Relaxed structures: P4/nmm BaHfN2(001) on P-421m BaS3(100)

5 cells of BaHfN2(001) on 3 of BaS3(100), with [100] along [001]; the film is strained by +1.0% and +0.0% in the plane and −0.3% along its normal. The learned potential PET-MAD placed the film on the substrate, for up to three pairs of terminations. DFT then relaxed up to 6 Å on each side of the interface, with the rest of the substrate held and the rest of the film rigid, and the same atoms of each slab alone.

The interface (48 Ba, 30 Hf, 60 N and 54 S atoms), relaxed in r2SCAN+rVV10:
192
Lattice="4.1638 0 0 0 20.6065 0 0 0 60.48" pbc="T T F"
S 2.135 1.434 7.623
S 2.135 8.303 7.623
S 2.135 15.172 7.623
S 3.255 0.137 8.759
S 3.255 7.006 8.759
S 3.255 13.875 8.759
Ba 4.144 3.363 9.094
Ba 4.144 10.231 9.094
Ba 4.144 17.1 9.094
S 2.137 5.71 10.009
S 2.137 12.579 10.009
S 2.137 19.448 10.009
S 1.987 2.168 11.165
S 1.987 9.037 11.165
S 1.987 15.905 11.165
Ba 4.136 6.821 12.324
Ba 4.136 13.69 12.324
Ba 4.136 20.559 12.324
S 0.856 3.409 12.392
S 0.856 10.277 12.392
S 0.856 17.146 12.392
S 1.986 4.665 13.585
S 1.986 11.534 13.585
S 1.986 18.403 13.585
S 2.177 1.231 14.558
S 2.177 8.1 14.558
S 2.177 14.969 14.558
S 3.3 0 15.788
Ba 0 3.434 15.788
S 3.3 6.869 15.788
Ba 0 10.303 15.788
S 3.3 13.738 15.788
Ba 0 17.172 15.788
S 2.177 5.638 17.019
S 2.177 12.507 17.019
S 2.177 19.376 17.019
S 1.986 2.204 17.992
S 1.986 9.072 17.992
S 1.986 15.941 17.992
Ba 0 0 19.223
S 0.864 3.434 19.223
Ba 0 6.869 19.223
S 0.864 10.303 19.223
Ba 0 13.738 19.223
S 0.864 17.172 19.223
S 1.986 4.665 20.453
S 1.986 11.534 20.453
S 1.986 18.403 20.453
S 2.177 1.231 21.426
S 2.177 8.1 21.426
S 2.177 14.969 21.426
S 3.313 6.851 22.629
S 3.317 20.58 22.622
Ba 0.041 3.39 22.693
Ba 4.161 10.278 22.661
S 3.29 13.714 22.655
Ba 0.032 17.11 22.676
S 2.196 5.599 23.871
S 2.159 12.467 23.903
S 2.207 19.31 23.867
S 2.082 2.254 25.013
S 1.978 9.162 24.975
S 2.03 16.007 25.035
Ba 0.021 6.847 25.907
Ba 4.155 13.667 25.942
Ba 0.08 20.506 25.885
S 0.821 10.402 26.224
S 0.981 3.53 26.283
S 0.985 17.336 26.3
S 2.135 4.944 27.309
S 2.005 11.613 27.465
S 2.18 18.643 27.475
Ba 1.322 9.346 30.019
Ba 0.85 17.438 30.053
Ba 1.258 0.996 30.193
Ba 0.906 5.035 30.192
Ba 1.161 13.28 30.268
N 3.276 7.207 30.443
N 3.269 15.303 30.488
N 3.293 19.591 30.5
N 3.283 2.928 30.566
N 3.314 11.255 30.578
Hf 3.25 7.167 32.414
Hf 3.249 3.002 32.511
Hf 3.274 11.246 32.522
Hf 3.241 15.376 32.45
Hf 3.246 19.508 32.459
N 1.172 7.14 33.13
N 3.246 0.942 33.242
N 1.168 3.015 33.2
N 3.26 5.097 33.171
N 3.254 9.186 33.237
N 1.182 11.259 33.205
N 3.257 13.327 33.217
N 1.167 15.379 33.151
N 3.258 17.44 33.183
N 1.167 19.499 33.16
Hf 1.167 0.947 33.886
Hf 1.174 5.093 33.866
Hf 1.175 9.186 33.877
Hf 1.175 13.325 33.884
Hf 1.171 17.439 33.864
N 1.173 0.955 35.854
N 1.173 5.077 35.854
N 1.173 9.198 35.854
N 1.173 13.319 35.854
N 1.173 17.441 35.854
Ba 3.255 3.016 36.067
Ba 3.255 7.137 36.067
Ba 3.255 11.259 36.067
Ba 3.255 15.38 36.067
Ba 3.255 19.501 36.067
Ba 1.173 0.956 38.596
Ba 1.173 5.077 38.596
Ba 1.173 9.198 38.596
Ba 1.173 13.319 38.596
Ba 1.173 17.441 38.596
N 3.255 3.016 38.81
N 3.255 7.138 38.81
N 3.255 11.259 38.81
N 3.255 15.38 38.81
N 3.255 19.501 38.81
Hf 3.255 3.016 40.788
Hf 3.255 7.137 40.788
Hf 3.255 11.259 40.788
Hf 3.255 15.38 40.788
Hf 3.255 19.501 40.788
N 3.255 0.956 41.517
N 1.173 3.016 41.474
N 3.255 5.077 41.517
N 1.173 7.138 41.474
N 3.255 9.198 41.517
N 1.173 11.259 41.474
N 3.255 13.319 41.517
N 1.173 15.38 41.474
N 3.255 17.441 41.517
N 1.173 19.501 41.474
Hf 1.173 0.956 42.203
Hf 1.173 5.077 42.203
Hf 1.173 9.198 42.203
Hf 1.173 13.319 42.203
Hf 1.173 17.441 42.203
N 1.173 0.955 44.182
N 1.173 5.077 44.182
N 1.173 9.198 44.182
N 1.173 13.319 44.182
N 1.173 17.441 44.182
Ba 3.255 3.016 44.395
Ba 3.255 7.137 44.395
Ba 3.255 11.259 44.395
Ba 3.255 15.38 44.395
Ba 3.255 19.501 44.395
Ba 1.173 0.956 46.924
Ba 1.173 5.077 46.924
Ba 1.173 9.198 46.924
Ba 1.173 13.319 46.924
Ba 1.173 17.441 46.924
N 3.255 3.016 47.138
N 3.255 7.138 47.138
N 3.255 11.259 47.138
N 3.255 15.38 47.138
N 3.255 19.501 47.138
Hf 3.255 3.015 49.112
Hf 3.255 7.137 49.112
Hf 3.255 11.258 49.112
Hf 3.255 15.379 49.112
Hf 3.255 19.501 49.112
N 3.256 0.954 49.84
N 1.172 3.016 49.788
N 3.256 5.075 49.84
N 1.172 7.137 49.788
N 3.256 9.196 49.84
N 1.172 11.258 49.788
N 3.256 13.318 49.84
N 1.172 15.38 49.788
N 3.256 17.439 49.84
N 1.172 19.501 49.788
Hf 1.173 0.954 50.526
Hf 1.173 5.076 50.526
Hf 1.173 9.197 50.526
Hf 1.173 13.318 50.526
Hf 1.173 17.439 50.526
N 1.169 0.952 52.485
N 1.169 5.073 52.485
N 1.169 9.194 52.485
N 1.169 13.316 52.485
N 1.169 17.437 52.485
Ba 3.259 3.014 52.814
Ba 3.259 7.136 52.814
Ba 3.259 11.257 52.814
Ba 3.259 15.378 52.814
Ba 3.259 19.499 52.814

The strained slab of P4/nmm BaHfN2(001) alone (30 Ba, 30 Hf and 60 N atoms), relaxed in r2SCAN+rVV10:
120
Lattice="4.1638 0 0 0 20.6065 0 0 0 35.84" pbc="T T F"
Ba 1.209 0.962 6.671
Ba 1.212 5.085 6.669
Ba 1.215 9.207 6.67
Ba 1.211 13.327 6.673
Ba 1.21 17.445 6.67
N 3.255 3.004 6.948
N 3.252 7.125 6.948
N 3.254 11.246 6.948
N 3.255 15.37 6.947
N 3.256 19.49 6.948
Hf 3.268 3.012 8.907
Hf 3.268 7.133 8.907
Hf 3.269 11.254 8.907
Hf 3.269 15.376 8.907
Hf 3.269 19.497 8.907
N 3.269 0.951 9.639
N 1.188 3.012 9.595
N 3.268 5.073 9.64
N 1.188 7.133 9.595
N 3.268 9.194 9.639
N 1.188 11.254 9.594
N 3.269 13.315 9.639
N 1.188 15.375 9.594
N 3.269 17.436 9.64
N 1.188 19.497 9.595
Hf 1.186 0.951 10.322
Hf 1.186 5.072 10.322
Hf 1.186 9.193 10.322
Hf 1.186 13.315 10.322
Hf 1.186 17.437 10.322
N 1.185 0.952 12.293
N 1.185 5.073 12.293
N 1.185 9.194 12.293
N 1.185 13.315 12.293
N 1.185 17.437 12.293
Ba 3.267 3.012 12.507
Ba 3.267 7.134 12.507
Ba 3.267 11.255 12.507
Ba 3.267 15.376 12.507
Ba 3.267 19.497 12.507
Ba 1.185 0.952 15.035
Ba 1.185 5.073 15.035
Ba 1.185 9.194 15.035
Ba 1.185 13.316 15.035
Ba 1.185 17.437 15.035
N 3.267 3.012 15.249
N 3.267 7.134 15.249
N 3.267 11.255 15.249
N 3.267 15.376 15.249
N 3.267 19.497 15.249
Hf 3.267 3.012 17.227
Hf 3.267 7.134 17.227
Hf 3.267 11.255 17.227
Hf 3.267 15.376 17.227
Hf 3.267 19.497 17.227
N 1.185 3.012 17.914
N 1.185 7.134 17.914
N 1.185 11.255 17.914
N 1.185 15.376 17.914
N 1.185 19.497 17.914
N 3.267 0.952 17.957
N 3.267 5.073 17.957
N 3.267 9.194 17.957
N 3.267 13.316 17.957
N 3.267 17.437 17.957
Hf 1.185 0.952 18.643
Hf 1.185 5.073 18.643
Hf 1.185 9.194 18.643
Hf 1.185 13.316 18.643
Hf 1.185 17.437 18.643
N 1.185 0.952 20.621
N 1.185 5.073 20.621
N 1.185 9.194 20.621
N 1.185 13.315 20.621
N 1.185 17.437 20.621
Ba 3.267 3.012 20.835
Ba 3.267 7.134 20.835
Ba 3.267 11.255 20.835
Ba 3.267 15.376 20.835
Ba 3.267 19.497 20.835
Ba 1.185 0.952 23.363
Ba 1.185 5.073 23.363
Ba 1.185 9.194 23.363
Ba 1.185 13.316 23.363
Ba 1.185 17.437 23.363
N 3.267 3.012 23.577
N 3.267 7.134 23.577
N 3.267 11.255 23.577
N 3.267 15.376 23.577
N 3.267 19.497 23.577
Hf 3.267 3.012 25.552
Hf 3.267 7.133 25.552
Hf 3.267 11.254 25.552
Hf 3.267 15.376 25.552
Hf 3.267 19.497 25.552
N 1.184 3.012 26.227
N 1.184 7.133 26.227
N 1.184 11.254 26.227
N 1.184 15.376 26.227
N 1.184 19.497 26.227
N 3.268 0.95 26.279
N 3.268 5.071 26.279
N 3.268 9.192 26.279
N 3.268 13.314 26.279
N 3.268 17.435 26.279
Hf 1.185 0.95 26.966
Hf 1.185 5.072 26.966
Hf 1.185 9.193 26.966
Hf 1.185 13.314 26.966
Hf 1.185 17.436 26.966
N 1.182 0.948 28.924
N 1.182 5.069 28.924
N 1.182 9.19 28.924
N 1.182 13.312 28.924
N 1.182 17.433 28.924
Ba 3.271 3.01 29.254
Ba 3.271 7.132 29.254
Ba 3.271 11.253 29.254
Ba 3.271 15.374 29.254
Ba 3.271 19.495 29.254
